Relaxed crystal structures

Y2AlMoO6 (P21/c), relaxed in r2SCAN+U:
{"group": "P2_1/n", "cell": {"a": 5.295, "b": 5.592, "c": 7.638, "beta": 90.06}, "sites": [["Y", "4e", 0.982, 0.0645, 0.2509], ["Mo", "2b", 0.5, 0, 0], ["Al", "2c", 0, 0.5, 0], ["O", "4e", 0.1132, 0.4557, 0.236], ["O", "4e", 0.7066, 0.3167, 0.0539], ["O", "4e", 0.1789, 0.2107, 0.9374]]}

ScMo(BO3)2 (R-3), relaxed in r2SCAN+U:
{"group": "R-3", "cell": {"a": 4.785, "c": 15.278}, "sites": [["Mo", "3a", 0, 0, 0], ["Sc", "3b", 0, 0, 0.5], ["B", "6c", 0, 0, 0.2503], ["O", "18f", 0.2857, -0.0039, 0.2498]]}

AlMoO2(OH)2 (P21), relaxed in r2SCAN+U:
{"group": "P2_1", "cell": {"a": 6.142, "b": 4.962, "c": 4.347, "beta": 90.06}, "sites": [["Mo", "2a", 0.8713, 0, 0.2633], ["Al", "2a", 0.3838, 0.011, 0.2809], ["O", "2a", 0.8501, 0.3656, 0.4996], ["O", "2a", 0.8474, 0.6302, 0], ["O", "2a", 0.3954, 0.3445, 0.4885], ["O", "2a", 0.3986, 0.652, 0.0075], ["H", "2a", 0.842, 0.5141, 0.1949], ["H", "2a", 0.4012, 0.5288, 0.1932]]}

MoO(OH) (R3m), relaxed in r2SCAN+U:
{"group": "R3m", "cell": {"a": 3.267, "c": 13.615}, "sites": [["Mo", "3a", 0, 0, 0], ["O", "3a", 0, 0, 0.405], ["O", "3a", 0, 0, 0.5883], ["H", "3a", 0, 0, 0.5117]]}
